Relaxed structures from a DFT study of interstitial Cl in amorphous InGaZnO4 of low density (5.24 g/cm³)

They can include metastable forms and reference structures, such as a clean host or a free molecule. Learned potentials proposed many of the starting structures, and made any amorphous part.

A periodic cell (ClGa24In24O96Zn24, charge -1), relaxed in r2SCAN:
169
Lattice="13.4899 0 0 0 13.4899 0 0 0 13.4899" pbc="T T T"
Ga 0.141 4.199 0.044
O 11.664 8.332 0.03
In 4.907 2.853 0.114
O 10.102 11.245 0.307
O 5.607 0.787 0.515
O 9.411 2.711 0.628
O 7.206 10.524 0.633
Zn 8.219 12.17 0.553
In 7.582 1.731 0.837
O 2.993 2.187 0.818
Ga 7.647 7.416 0.862
O 7.927 5.604 0.98
O 0.572 9.158 1.343
O 8.784 0.19 1.543
O 2.619 6.617 1.504
In 3.832 0.223 1.557
O 10.779 4.873 1.589
O 6.246 3.145 1.746
Zn 0.765 6.158 1.652
Ga 12.41 8.467 1.727
Zn 10.738 0.48 1.795
O 0.667 4.123 1.794
O 3.264 10.445 1.849
Zn 2.378 8.675 1.955
Ga 10.39 10.998 2.172
Ga 10.056 3.296 2.258
Ga 7.352 10.041 2.359
O 7.705 8.171 2.53
O 11.346 2.103 2.711
In 1.843 2.709 2.724
O 5.544 6.31 2.681
O 12.804 6.918 2.654
O 11.133 9.381 2.655
In 7.037 4.756 2.783
O 11.313 12.399 2.837
O 2.451 0.728 3.014
Ga 11.397 5.796 3.035
O 8.86 10.636 3.129
O 5.752 9.845 3.209
O 8.642 3.444 3.347
In 3.567 5.832 3.261
O 4.555 12.696 3.33
Ga 4.185 10.874 3.385
O 3.585 8.013 3.508
Ga 5.548 7.995 3.458
O 3.388 3.785 3.574
Zn 9.546 8.623 3.623
Ga 12.228 2.723 4.233
O 10.326 6.852 4.156
O 0.515 2.245 4.272
O 11.932 4.558 4.315
Ga 3.533 0.351 4.457
Zn 11.823 11.958 4.579
O 7.344 5.355 4.774
O 3.512 10.462 5.013
Zn 8.625 3.757 5.199
O 4.371 1.723 5.311
O 5.663 7.961 5.324
O 3.804 5.589 5.37
Zn 3.447 8.585 5.39
Ga 3.901 3.547 5.469
Zn 8.793 6.529 5.507
O 8.696 8.782 5.494
O 13.401 12.327 5.546
O 11.769 1.547 5.566
In 0.369 0.787 5.796
O 11.295 10.683 5.938
In 11.677 6.013 6.009
O 2.671 13.347 6.015
O 9.868 4.987 6.211
In 5.71 5.903 6.221
O 5.548 3.846 6.437
Ga 7.048 8.613 6.392
Zn 2.594 11.474 6.381
Ga 10.189 9.375 6.543
O 2.436 3.68 6.628
O 8.755 2.623 6.731
Zn 2.043 5.662 6.693
O 2.546 7.646 6.719
O 0.027 5.8 6.804
Zn 10.405 1.465 6.86
O 7.472 6.873 7.042
O 10.946 7.77 7.013
Zn 13.064 11.03 6.986
Zn 4.266 0.755 7.092
O 1.355 10.338 7.205
O 6.158 0.763 7.605
O 0.572 1.522 7.664
In 6.819 2.767 7.65
O 6.47 9.622 7.737
Ga 9.779 4.161 7.881
Ga 1.731 8.732 7.935
O 10.248 0.071 8.137
Ga 1.989 2.643 8.064
O 9.593 10.091 8.147
Zn 10.574 11.76 8.276
Cl 4.055 11.632 8.436
O 10.987 2.803 8.461
O 5.178 6.378 8.46
O 3.471 1.691 8.608
Zn 13.347 6.356 8.611
O 8.071 4.362 8.661
O 10.815 5.554 8.69
O 2.125 5.802 8.748
O 0.179 8.263 8.764
O 12.339 11.176 8.774
Zn 10.44 7.473 8.884
Zn 12.899 2.288 9.016
In 7.155 6.283 9.097
Zn 4.922 9.587 9.055
Ga 6.838 0.093 9.153
Ga 3.608 6.726 9.292
O 3.142 8.594 9.344
In 7.906 9.723 9.309
O 7.606 11.969 9.5
O 1.099 3.201 9.576
O 5.866 3.158 9.576
O 8.636 7.649 9.649
O 8.106 1.378 9.723
In 10.207 1.233 9.896
Ga 4.586 1.947 10.034
In 12.702 9.668 10.05
Zn 11.204 4.61 10.292
O 5.434 0.325 10.381
O 13.026 5.609 10.417
O 6.201 8.924 10.356
O 12.189 1.329 10.567
In 7.737 3.285 10.617
In 1.536 4.931 10.601
O 11.126 8.342 10.644
O 9.869 3.254 11.06
O 7.528 5.511 11.103
O 3.089 6.429 11.148
Ga 8.461 12.16 11.106
O 10.14 12.869 11.145
Zn 2.236 8.364 11.171
Zn 9.008 6.856 11.414
O 8.595 10.309 11.369
O 0.37 8.582 11.501
O 3.885 2.212 11.724
O 10.586 5.827 11.894
In 12.396 7.038 11.941
O 12.076 10.751 12.002
O 5.167 10.932 12.21
Ga 12.564 1.468 12.321
In 6.659 9.431 12.322
In 5.425 13 12.267
O 1.576 3.894 12.412
In 10.261 9.438 12.427
O 1.557 11.008 12.358
O 7.526 13.003 12.417
O 0.906 1.036 12.465
Ga 11.185 12.267 12.545
Zn 1.506 12.799 12.484
Ga 2.278 2.236 12.563
O 6.888 3.042 12.572
O 12.251 3.171 12.945
In 6.636 5.177 12.902
O 8.606 8.109 12.915
O 3.111 8.629 12.904
In 10.327 4.128 13.004
Zn 0.181 9.827 13.036
In 3.868 6.768 13.218
O 3.4 12.849 13.22
O 4.659 4.898 13.278
O 13.488 5.993 13.344
O 6.015 7.529 13.344
In 3.425 10.645 13.271
O 11.793 0.225 13.46

A periodic cell (ClGa24In24O96Zn24, charge -1), relaxed in HSE06:
169
Lattice="13.4899 0 0 0 13.4899 0 0 0 13.4899" pbc="T T T"
Ga 0.143 4.189 0.028
O 11.668 8.338 0.024
In 4.91 2.872 0.095
O 10.104 11.246 0.316
O 5.61 0.809 0.501
O 9.384 2.743 0.624
O 7.223 10.515 0.642
Zn 8.218 12.178 0.558
O 3.006 2.205 0.805
Ga 7.656 7.429 0.848
In 7.57 1.756 0.857
O 7.901 5.617 0.982
O 0.559 9.165 1.35
O 8.77 0.216 1.537
O 2.63 6.617 1.503
In 3.853 0.252 1.55
O 10.77 4.872 1.596
Zn 0.771 6.146 1.628
O 6.233 3.168 1.738
Ga 12.404 8.464 1.725
Zn 10.732 0.47 1.812
O 0.684 4.108 1.769
O 3.272 10.43 1.854
Zn 2.361 8.677 1.967
Ga 10.383 10.991 2.178
Ga 10.033 3.306 2.253
Ga 7.365 10.025 2.363
O 7.771 8.177 2.508
O 12.807 6.911 2.634
O 11.123 9.372 2.649
O 11.309 2.108 2.72
In 1.84 2.713 2.727
O 5.542 6.331 2.696
In 7.031 4.773 2.776
O 11.313 12.383 2.842
O 2.49 0.757 3.007
Ga 11.412 5.787 3.033
O 8.852 10.66 3.132
O 5.753 9.826 3.19
O 8.62 3.452 3.337
In 3.572 5.83 3.256
O 4.559 12.7 3.309
Ga 4.198 10.88 3.376
O 3.557 7.999 3.522
Ga 5.501 8.001 3.486
O 3.357 3.803 3.58
Zn 9.546 8.599 3.614
O 0.492 2.214 4.242
Ga 12.214 2.721 4.225
O 10.355 6.838 4.171
O 11.943 4.555 4.312
Ga 3.56 0.362 4.45
Zn 11.828 11.932 4.584
O 7.338 5.358 4.763
O 3.531 10.462 5.001
Zn 8.604 3.755 5.194
O 4.383 1.741 5.304
O 5.664 7.962 5.336
O 3.827 5.588 5.357
Zn 3.404 8.592 5.388
Ga 3.905 3.56 5.47
Zn 8.793 6.519 5.511
O 8.698 8.767 5.499
O 11.756 1.564 5.57
O 13.396 12.342 5.554
In 0.328 0.797 5.79
In 11.663 6.013 5.997
O 11.302 10.666 5.95
O 2.725 13.337 6.004
O 9.868 4.974 6.211
In 5.714 5.903 6.216
O 5.553 3.856 6.447
Ga 7.051 8.606 6.399
Zn 2.631 11.474 6.385
Ga 10.187 9.366 6.547
O 2.439 3.688 6.624
O 8.73 2.619 6.724
Zn 2.021 5.661 6.699
O 2.518 7.641 6.713
O 13.489 5.806 6.801
Zn 10.378 1.459 6.861
O 7.459 6.861 7.041
O 10.938 7.76 7.012
Zn 13.089 11.022 6.99
Zn 4.276 0.758 7.088
O 1.381 10.328 7.186
O 6.166 0.768 7.625
O 0.588 1.515 7.645
In 6.81 2.768 7.651
O 6.481 9.613 7.744
Ga 9.774 4.151 7.88
Ga 1.737 8.732 7.942
O 10.257 0.063 8.142
Ga 1.994 2.643 8.053
O 9.581 10.086 8.142
Zn 10.587 11.747 8.265
O 10.975 2.792 8.457
O 5.186 6.37 8.489
Cl 4.035 11.632 8.474
O 3.479 1.705 8.604
Zn 13.345 6.377 8.605
O 8.069 4.346 8.663
O 10.786 5.546 8.698
O 2.129 5.807 8.754
O 0.184 8.279 8.769
O 12.348 11.156 8.775
Zn 10.415 7.464 8.88
Zn 12.903 2.263 9.004
In 7.162 6.256 9.091
Zn 4.928 9.595 9.065
Ga 6.844 0.099 9.171
Ga 3.612 6.718 9.307
O 3.146 8.582 9.341
In 7.907 9.727 9.315
O 1.088 3.217 9.544
O 7.614 11.974 9.505
O 5.885 3.131 9.579
O 8.613 7.642 9.643
O 8.119 1.365 9.757
In 10.213 1.225 9.893
Ga 4.59 1.94 10.034
In 12.688 9.657 10.056
Zn 11.192 4.625 10.298
O 5.432 0.32 10.395
O 13.026 5.624 10.414
O 6.212 8.984 10.377
O 12.184 1.333 10.568
In 7.745 3.272 10.623
In 1.522 4.931 10.584
O 11.123 8.336 10.647
O 9.868 3.256 11.065
O 7.529 5.501 11.1
Ga 8.468 12.157 11.107
O 3.077 6.421 11.152
Zn 2.231 8.356 11.177
O 10.136 12.879 11.163
Zn 9.007 6.851 11.411
O 8.612 10.311 11.369
O 0.361 8.584 11.499
O 3.883 2.231 11.714
O 10.59 5.82 11.908
In 12.392 7.04 11.944
O 12.061 10.749 12
Ga 12.574 1.454 12.318
In 6.663 9.453 12.336
O 5.165 10.94 12.261
In 5.429 12.995 12.275
O 0.918 1.039 12.449
O 1.56 3.887 12.38
In 10.263 9.437 12.428
O 1.567 11.01 12.384
O 7.515 12.974 12.414
Zn 1.539 12.806 12.49
Ga 2.283 2.244 12.559
O 6.884 3.053 12.571
Ga 11.179 12.263 12.551
In 6.649 5.176 12.895
O 8.62 8.107 12.905
O 3.126 8.627 12.896
O 12.254 3.152 12.951
In 10.347 4.113 12.999
Zn 0.177 9.831 13.033
In 3.88 6.778 13.215
O 3.415 12.85 13.242
O 4.678 4.919 13.266
O 13.472 5.978 13.334
O 6.025 7.552 13.34
In 3.421 10.639 13.287
O 11.808 0.213 13.456
